Relaxed structures from a DFT study of B on Ge's site at the 30° Shockley partial in Ge (Fd-3m)

They can include metastable forms and reference structures, such as a clean host or a free molecule. Learned potentials proposed many of the starting structures, and made any amorphous part.

The defect in the dipole's cell (BGe575, charge -1), relaxed in r2SCAN:
576
Lattice="21.4749 -19.7064 0.976 20.3655 19.7064 -0.8394 0 0 16.0607" pbc="T T T"
Ge 12.514 9.424 -0.337
Ge 28.775 10.248 -0.284
Ge 17.226 6.145 -0.162
Ge 26.501 6.959 -0.192
Ge 26.475 9.409 -0.2
Ge 14.853 10.238 -0.214
Ge 14.878 12.708 -0.19
Ge 21.95 2.86 -0.053
Ge 17.281 3.685 -0.093
Ge 24.254 3.685 -0.082
Ge 24.194 6.139 -0.137
Ge 19.548 6.96 -0.134
Ge 19.525 9.419 -0.15
Ge 21.846 10.234 -0.146
Ge 21.851 12.694 -0.115
Ge 17.217 13.526 -0.127
Ge 24.167 13.513 -0.143
Ge 24.202 15.97 -0.076
Ge 17.271 15.99 -0.05
Ge 19.614 16.813 -0.022
Ge 19.749 -0.42 0.086
Ge 15.199 0.402 0.073
Ge 22.048 0.403 0.063
Ge 12.934 -0.434 0.153
Ge 12.97 -2.906 0.286
Ge 26.895 -2.858 0.266
Ge 29.331 -6.942 0.424
Ge 10.75 -6.312 0.457
Ge 31.666 -6.08 0.526
Ge 10.742 -3.904 0.458
Ge 31.675 -3.58 0.462
Ge 8.411 -7.028 0.582
Ge 6.14 -2.897 0.702
Ge 34.045 -2.808 0.872
Ge 6.199 -0.411 0.878
Ge 3.942 0.428 0.977
Ge 41.28 -0.42 1.107
Ge 38.994 0.423 1.165
Ge 4.224 2.887 1.203
Ge 34.269 -0.351 1.321
Ge 6.596 3.687 1.282
Ge 34.576 3.755 1.41
Ge 6.645 6.155 1.368
Ge 34.575 6.192 1.522
Ge 8.994 6.941 1.579
Ge 11.346 10.274 1.64
Ge 32.266 3.016 1.7
Ge 13.712 6.136 1.747
Ge 29.968 7.003 1.661
Ge 29.949 9.44 1.69
Ge 9.598 -0.658 1.795
Ge 11.433 2.808 1.754
Ge 13.754 3.669 1.833
Ge 27.743 3.7 1.842
Ge 27.677 6.153 1.802
Ge 16.041 6.959 1.829
Ge 16.028 9.424 1.808
Ge 25.316 10.225 1.818
Ge 25.313 12.675 1.844
Ge 18.463 2.861 1.939
Ge 25.442 2.869 1.919
Ge 20.776 3.68 1.943
Ge 20.716 6.137 1.883
Ge 23.03 6.954 1.871
Ge 23.003 9.409 1.859
Ge 18.358 10.241 1.855
Ge 18.371 12.704 1.886
Ge 20.699 13.52 1.903
Ge 30.101 -0.384 2.018
Ge 25.56 0.412 2.017
Ge 20.748 15.979 1.977
Ge 23.071 16.807 1.957
Ge 16.288 -0.423 2.134
Ge 23.259 -0.416 2.06
Ge 11.747 0.38 2.134
Ge 18.588 0.406 2.091
Ge 18.71 -16.81 2.164
Ge 21.048 -15.988 2.158
Ge 21.127 -13.53 2.242
Ge 21.07 -3.692 2.208
Ge 16.421 -2.881 2.224
Ge 23.383 -2.871 2.212
Ge 16.518 -12.699 2.294
Ge 23.456 -12.711 2.261
Ge 16.522 -10.249 2.327
Ge 23.477 -10.249 2.294
Ge 18.832 -9.425 2.29
Ge 25.807 -9.432 2.343
Ge 18.812 -6.97 2.278
Ge 25.799 -6.967 2.322
Ge 14.173 -6.176 2.342
Ge 21.124 -6.149 2.267
Ge 14.129 -3.72 2.29
Ge 28.09 -3.675 2.319
Ge 32.248 0.66 2.35
Ge 11.909 -9.492 2.436
Ge 28.128 -6.142 2.404
Ge 9.582 -3.017 2.432
Ge 30.41 -2.812 2.396
Ge 30.492 -10.277 2.51
Ge 11.888 -7.047 2.47
Ge 32.842 -6.944 2.57
Ge 7.256 -6.221 2.61
Ge 7.275 -3.781 2.655
Ge 35.19 -6.154 2.78
Ge 7.575 0.372 2.802
Ge 35.234 -3.684 2.864
Ge 37.605 -2.889 2.948
Ge 2.821 -0.425 2.976
Ge 0.534 0.417 3.037
Ge 37.887 -0.431 3.171
Ge 35.632 0.408 3.263
Ge 7.794 2.822 3.272
Ge 35.686 2.894 3.409
Ge 10.174 6.08 3.624
Ge 33.436 7 3.556
Ge 10.168 3.582 3.686
Ge 31.109 3.887 3.682
Ge 31.095 6.292 3.688
Ge 12.509 6.939 3.726
Ge 12.514 9.426 3.679
Ge 28.794 10.231 3.728
Ge 26.512 6.964 3.819
Ge 26.482 9.415 3.813
Ge 14.85 10.247 3.802
Ge 14.869 12.721 3.83
Ge 14.952 2.852 3.885
Ge 28.88 2.895 3.863
Ge 17.276 3.677 3.925
Ge 24.269 3.683 3.927
Ge 17.22 6.138 3.854
Ge 24.205 6.139 3.876
Ge 19.543 6.957 3.882
Ge 19.524 9.418 3.866
Ge 21.846 10.235 3.87
Ge 21.858 12.695 3.899
Ge 17.211 13.524 3.899
Ge 24.178 13.513 3.87
Ge 24.222 15.974 3.935
Ge 28.912 0.424 3.998
Ge 21.962 2.863 3.958
Ge 17.262 15.985 3.983
Ge 19.601 16.81 4.002
Ge 19.799 -0.414 4.088
Ge 26.647 -0.411 4.079
Ge 15.075 0.398 4.122
Ge 22.098 0.408 4.065
Ge 22.191 -16.815 4.161
Ge 17.623 -15.981 4.221
Ge 24.539 -15.989 4.19
Ge 17.596 -3.698 4.232
Ge 24.563 -3.695 4.245
Ge 19.898 -2.87 4.204
Ge 12.767 -0.461 4.231
Ge 17.663 -13.524 4.286
Ge 24.611 -13.527 4.273
Ge 19.979 -12.705 4.262
Ge 26.953 -12.717 4.34
Ge 19.99 -10.246 4.294
Ge 15.368 -9.429 4.345
Ge 22.31 -9.428 4.299
Ge 15.346 -6.979 4.339
Ge 22.292 -6.969 4.285
Ge 17.65 -6.152 4.286
Ge 24.614 -6.154 4.313
Ge 12.972 -2.91 4.307
Ge 26.878 -2.86 4.285
Ge 13.07 -10.276 4.427
Ge 26.983 -10.246 4.365
Ge 29.334 -6.946 4.439
Ge 29.323 -9.431 4.488
Ge 10.706 -6.19 4.477
Ge 31.673 -6.089 4.538
Ge 10.686 -3.724 4.488
Ge 31.688 -3.594 4.473
Ge 8.409 -7.028 4.598
Ge 6.183 -2.927 4.708
Ge 6.392 -0.459 4.823
Ge 34.077 -2.846 4.877
Ge 4.088 0.407 4.941
Ge 32.314 0.644 4.918
Ge 41.218 -0.424 5.173
Ge 38.932 0.416 5.247
Ge 4.234 2.877 5.206
Ge 34.451 -0.412 5.254
Ge 6.602 3.676 5.277
Ge 6.651 6.148 5.372
Ge 34.592 3.771 5.478
Ge 34.591 6.208 5.544
Ge 32.294 2.996 5.594
Ge 8.998 6.938 5.589
Ge 29.958 7.016 5.736
Ge 29.945 9.451 5.736
Ge 11.344 10.274 5.657
Ge 11.402 2.789 5.783
Ge 13.701 6.123 5.766
Ge 27.666 6.158 5.827
Ge 16.034 6.951 5.844
Ge 16.026 9.418 5.819
Ge 25.316 10.221 5.834
Ge 30.272 -0.36 5.927
Ge 13.737 3.651 5.852
Ge 27.714 3.704 5.87
Ge 20.72 6.138 5.896
Ge 23.033 6.952 5.883
Ge 23.004 9.407 5.872
Ge 18.357 10.236 5.87
Ge 18.376 12.699 5.901
Ge 25.309 12.671 5.865
Ge 20.704 13.519 5.915
Ge 18.472 2.863 5.951
Ge 25.423 2.869 5.951
Ge 20.785 3.681 5.956
Ge 20.755 15.979 5.988
Ge 23.082 16.809 5.964
Ge 16.327 -0.423 6.099
Ge 23.231 -0.417 6.11
Ge 18.618 0.408 6.074
Ge 25.522 0.413 6.085
Ge 18.738 -16.816 6.218
Ge 21.064 -15.986 6.195
Ge 21.067 -3.691 6.227
Ge 16.427 -2.879 6.231
Ge 23.378 -2.872 6.232
Ge 21.124 -13.526 6.265
Ge 16.53 -12.687 6.313
Ge 23.452 -12.704 6.282
Ge 16.525 -10.238 6.345
Ge 23.478 -10.242 6.311
Ge 18.836 -9.421 6.308
Ge 18.811 -6.966 6.298
Ge 25.806 -6.959 6.337
Ge 21.123 -6.148 6.286
Ge 14.136 -3.72 6.312
Ge 28.106 -3.659 6.329
Ge 11.573 0.352 6.256
Ge 11.901 -9.473 6.441
Ge 25.809 -9.426 6.361
Ge 11.889 -7.037 6.441
Ge 14.18 -6.174 6.353
Ge 28.139 -6.131 6.415
Ge 30.44 -2.797 6.399
Ge 30.492 -10.28 6.525
Ge 32.836 -6.944 6.592
Ge 7.25 -6.228 6.631
Ge 9.552 -3.011 6.582
Ge 7.254 -3.791 6.703
Ge 35.18 -6.149 6.81
Ge 35.22 -3.675 6.91
Ge 2.889 -0.422 6.936
Ge 7.391 0.408 6.925
Ge 37.582 -2.878 6.976
Ge 0.601 0.418 7.012
Ge 37.735 -0.409 7.244
Ge 9.528 -0.656 7.255
Ge 7.758 2.843 7.303
Ge 35.435 0.458 7.365
Ge 35.647 2.923 7.508
Ge 10.165 6.084 7.643
Ge 33.439 7.003 7.579
Ge 10.15 3.589 7.706
Ge 31.167 3.704 7.687
Ge 31.142 6.165 7.694
Ge 12.504 6.939 7.742
Ge 12.513 9.423 7.693
Ge 28.776 10.25 7.75
Ge 26.501 6.958 7.842
Ge 26.476 9.409 7.832
Ge 14.853 10.238 7.814
Ge 14.878 12.708 7.839
Ge 14.967 2.851 7.896
Ge 28.881 2.897 7.876
Ge 17.283 3.685 7.936
Ge 17.226 6.145 7.868
Ge 24.194 6.139 7.896
Ge 19.549 6.959 7.897
Ge 19.526 9.419 7.882
Ge 21.847 10.234 7.885
Ge 21.851 12.693 7.916
Ge 17.216 13.528 7.91
Ge 24.168 13.512 7.887
Ge 29.084 0.449 7.956
Ge 21.956 2.861 7.982
Ge 24.263 3.685 7.957
Ge 17.27 15.992 7.994
Ge 24.203 15.97 7.955
Ge 19.612 16.814 8.012
Ge 19.751 -0.417 8.118
Ge 26.775 -0.408 8.063
Ge 15.2 0.402 8.103
Ge 22.051 0.405 8.096
Ge 22.207 -16.815 8.189
Ge 24.553 -15.991 8.204
Ge 17.587 -3.695 8.25
Ge 19.89 -2.872 8.222
Ge 12.935 -0.435 8.184
Ge 17.604 -15.982 8.252
Ge 17.653 -13.524 8.315
Ge 24.618 -13.529 8.283
Ge 19.973 -12.706 8.283
Ge 19.991 -10.246 8.312
Ge 22.311 -9.426 8.316
Ge 22.298 -6.966 8.299
Ge 17.639 -6.152 8.305
Ge 24.621 -6.148 8.327
Ge 24.571 -3.687 8.258
Ge 12.971 -2.907 8.317
Ge 26.893 -2.861 8.298
Ge 26.96 -12.724 8.35
Ge 13.053 -10.258 8.447
Ge 26.985 -10.251 8.379
Ge 15.362 -9.436 8.366
Ge 15.335 -6.985 8.359
Ge 29.323 -9.431 8.502
Ge 29.33 -6.944 8.456
Ge 10.754 -6.318 8.494
Ge 10.744 -3.908 8.492
Ge 31.674 -3.583 8.498
Ge 8.412 -7.027 8.614
Ge 31.665 -6.082 8.558
Ge 6.141 -2.898 8.732
Ge 34.043 -2.806 8.919
Ge 6.199 -0.412 8.907
Ge 3.943 0.427 9.007
Ge 41.279 -0.418 9.147
Ge 38.994 0.426 9.212
Ge 4.225 2.886 9.232
Ge 6.596 3.686 9.311
Ge 34.275 -0.351 9.407
Ge 6.645 6.154 9.398
Ge 34.582 3.762 9.608
Ge 34.575 6.198 9.575
Ge 8.994 6.94 9.609
Ge 32.266 3.02 9.747
Ge 29.966 7.008 9.704
Ge 29.948 9.444 9.725
Ge 11.346 10.271 9.671
Ge 9.599 -0.659 9.823
Ge 11.433 2.807 9.783
Ge 13.712 6.136 9.777
Ge 27.676 6.153 9.838
Ge 16.029 9.424 9.837
Ge 25.316 10.225 9.849
Ge 13.754 3.669 9.862
Ge 27.748 3.699 9.91
Ge 20.716 6.137 9.914
Ge 16.041 6.959 9.858
Ge 23.03 6.954 9.904
Ge 23.004 9.409 9.889
Ge 18.357 10.242 9.886
Ge 18.371 12.705 9.919
Ge 25.314 12.675 9.875
Ge 20.699 13.521 9.934
Ge 18.463 2.861 9.969
Ge 25.446 2.869 9.967
Ge 20.777 3.68 9.974
Ge 20.747 15.981 10.01
Ge 23.072 16.807 9.987
Ge 23.262 -0.415 10.093
Ge 30.105 -0.384 10.058
Ge 18.589 0.406 10.123
Ge 25.565 0.412 10.054
Ge 21.048 -15.988 10.217
Ge 21.071 -3.691 10.24
Ge 23.384 -2.871 10.244
Ge 16.288 -0.423 10.165
Ge 11.747 0.379 10.163
Ge 18.71 -16.808 10.256
Ge 21.128 -13.529 10.28
Ge 16.519 -12.697 10.345
Ge 23.456 -12.711 10.294
Ge 23.477 -10.249 10.326
Ge 18.833 -9.424 10.323
Ge 18.812 -6.97 10.309
Ge 21.125 -6.148 10.298
Ge 14.129 -3.719 10.323
Ge 16.421 -2.88 10.256
Ge 16.523 -10.247 10.364
Ge 25.807 -9.433 10.374
Ge 25.799 -6.968 10.353
Ge 14.174 -6.175 10.378
Ge 28.127 -6.143 10.435
Ge 28.089 -3.676 10.35
Ge 30.409 -2.813 10.43
Ge 32.246 0.667 10.4
Ge 30.492 -10.279 10.541
Ge 11.909 -9.492 10.502
Ge 11.888 -7.047 10.516
Ge 9.583 -3.017 10.463
Ge 32.842 -6.947 10.602
Ge 7.256 -6.221 10.642
Ge 7.276 -3.782 10.685
Ge 35.191 -6.161 10.811
Ge 7.577 0.372 10.831
Ge 35.235 -3.695 10.898
Ge 37.591 -2.864 10.982
Ge 2.825 -0.425 11.008
Ge 0.541 0.419 11.071
Ge 37.858 -0.397 11.215
Ge 35.617 0.499 11.349
Ge 7.797 2.822 11.3
Ge 33.462 6.947 11.645
Ge 35.553 3.007 11.738
Ge 10.17 3.582 11.716
Ge 10.175 6.08 11.654
Ge 31.106 6.287 11.717
Ge 12.515 9.424 11.709
Ge 31.169 3.884 11.764
Ge 12.51 6.939 11.756
Ge 26.481 9.416 11.846
Ge 14.852 10.243 11.832
Ge 28.793 10.23 11.765
Ge 14.95 2.852 11.915
Ge 28.926 2.897 11.919
Ge 17.219 6.139 11.884
Ge 24.205 6.139 11.908
Ge 19.542 6.957 11.912
Ge 26.512 6.965 11.854
Ge 19.524 9.417 11.895
Ge 21.845 10.235 11.899
Ge 14.871 12.717 11.86
Ge 21.858 12.696 11.928
Ge 17.208 13.532 11.928
Ge 24.178 13.514 11.9
Ge 28.924 0.427 12.041
Ge 21.959 2.862 11.992
Ge 17.274 3.678 11.954
Ge 24.264 3.682 11.965
Ge 17.255 15.998 12.011
Ge 24.223 15.974 11.964
Ge 19.598 16.814 12.032
Ge 19.798 -0.416 12.12
Ge 26.656 -0.408 12.115
Ge 22.097 0.406 12.097
Ge 22.209 -16.814 12.203
Ge 24.551 -15.988 12.224
Ge 19.897 -2.873 12.235
Ge 15.074 0.399 12.152
Ge 17.547 -15.984 12.294
Ge 17.663 -13.532 12.336
Ge 24.615 -13.526 12.304
Ge 19.976 -12.706 12.296
Ge 19.988 -10.25 12.327
Ge 22.308 -9.429 12.331
Ge 22.292 -6.971 12.316
Ge 17.648 -6.158 12.318
Ge 24.614 -6.153 12.344
Ge 17.594 -3.702 12.263
Ge 24.565 -3.694 12.277
Ge 12.971 -2.908 12.339
Ge 26.88 -2.858 12.317
Ge 12.766 -0.46 12.262
Ge 26.956 -12.716 12.371
Ge 26.984 -10.245 12.396
Ge 15.364 -9.437 12.383
Ge 15.344 -6.986 12.373
Ge 13.081 -10.317 12.481
Ge 29.323 -9.431 12.519
Ge 29.334 -6.947 12.47
Ge 10.703 -6.184 12.515
Ge 10.684 -3.72 12.521
Ge 31.686 -3.6 12.505
Ge 8.408 -7.028 12.631
Ge 31.67 -6.092 12.569
Ge 6.183 -2.927 12.738
Ge 34.072 -2.862 12.902
Ge 6.397 -0.459 12.854
Ge 4.095 0.407 12.971
Ge 32.354 0.714 12.967
Ge 41.218 -0.42 13.203
Ge 4.248 2.877 13.236
Ge 34.442 -0.442 13.279
Ge 38.937 0.433 13.278
Ge 6.611 3.677 13.307
Ge 6.655 6.149 13.402
B 34.574 3.778 13.523
Ge 32.572 3.091 13.6
Ge 34.589 5.904 13.564
Ge 9.001 6.939 13.62
Ge 11.345 10.273 13.687
Ge 11.402 2.79 13.814
Ge 13.701 6.124 13.797
Ge 29.968 7.006 13.769
Ge 29.947 9.443 13.767
Ge 13.737 3.651 13.883
Ge 27.722 3.703 13.901
Ge 20.718 6.138 13.926
Ge 27.673 6.157 13.857
Ge 16.034 6.951 13.875
Ge 23.031 6.953 13.913
Ge 16.026 9.418 13.851
Ge 23.002 9.408 13.902
Ge 18.357 10.236 13.899
Ge 25.314 10.222 13.864
Ge 18.375 12.7 13.927
Ge 25.307 12.672 13.896
Ge 20.704 13.519 13.944
Ge 30.307 -0.324 13.961
Ge 18.467 2.862 13.981
Ge 25.427 2.868 13.982
Ge 20.779 3.681 13.986
Ge 20.755 15.979 14.015
Ge 23.083 16.809 13.993
Ge 16.326 -0.425 14.13
Ge 23.229 -0.42 14.14
Ge 18.616 0.407 14.104
Ge 25.52 0.411 14.115
Ge 18.741 -16.798 14.249
Ge 21.069 -15.982 14.224
Ge 21.13 -13.523 14.296
Ge 16.464 -12.751 14.343
Ge 23.456 -12.701 14.312
Ge 23.481 -10.239 14.342
Ge 18.813 -9.449 14.339
Ge 18.8 -6.988 14.329
Ge 21.114 -6.16 14.316
Ge 14.135 -3.721 14.343
Ge 21.063 -3.7 14.257
Ge 16.426 -2.882 14.261
Ge 23.375 -2.876 14.262
Ge 11.573 0.353 14.287
Ge 16.5 -10.289 14.375
Ge 25.813 -9.421 14.391
Ge 25.81 -6.954 14.367
Ge 14.178 -6.175 14.384
Ge 28.144 -6.122 14.445
Ge 28.117 -3.646 14.359
Ge 30.453 -2.772 14.427
Ge 11.904 -9.48 14.472
Ge 11.889 -7.042 14.472
Ge 30.493 -10.28 14.555
Ge 32.837 -6.946 14.622
Ge 9.549 -3.005 14.613
Ge 7.248 -6.227 14.662
Ge 7.253 -3.79 14.734
Ge 35.182 -6.155 14.839
Ge 35.22 -3.685 14.932
Ge 37.573 -2.861 15.004
Ge 2.894 -0.423 14.965
Ge 0.608 0.42 15.038
Ge 7.39 0.411 14.957
Ge 9.527 -0.651 15.288
Ge 37.711 -0.384 15.263
Ge 35.414 0.518 15.343
Ge 7.76 2.845 15.336
Ge 35.516 3.02 15.253
Ge 33.466 6.942 15.548
Ge 10.151 3.589 15.738
Ge 31.234 3.685 15.654
Ge 10.165 6.084 15.674
Ge 31.159 6.146 15.725
Ge 12.505 6.939 15.773
Ge 14.966 2.851 15.927
Ge 28.926 2.902 15.883
Ge 29.084 0.454 15.979
Ge 26.776 -0.405 16.091
Ge 22.223 -16.814 16.208
Ge 17.534 -15.988 16.244
Ge 24.564 -15.989 16.23
Ge 17.652 -13.534 16.326
Ge 24.623 -13.527 16.312
Ge 19.968 -12.708 16.31
Ge 19.989 -10.251 16.34
Ge 22.309 -9.427 16.345
Ge 22.298 -6.968 16.329
Ge 17.636 -6.158 16.334
Ge 17.585 -3.701 16.279
Ge 24.572 -3.686 16.288
Ge 19.888 -2.876 16.252
Ge 26.964 -12.722 16.38
Ge 26.987 -10.248 16.409
Ge 15.357 -9.445 16.389
Ge 15.332 -6.993 16.387
Ge 24.621 -6.147 16.357
Ge 13.063 -10.305 16.455
Ge 29.324 -9.428 16.532
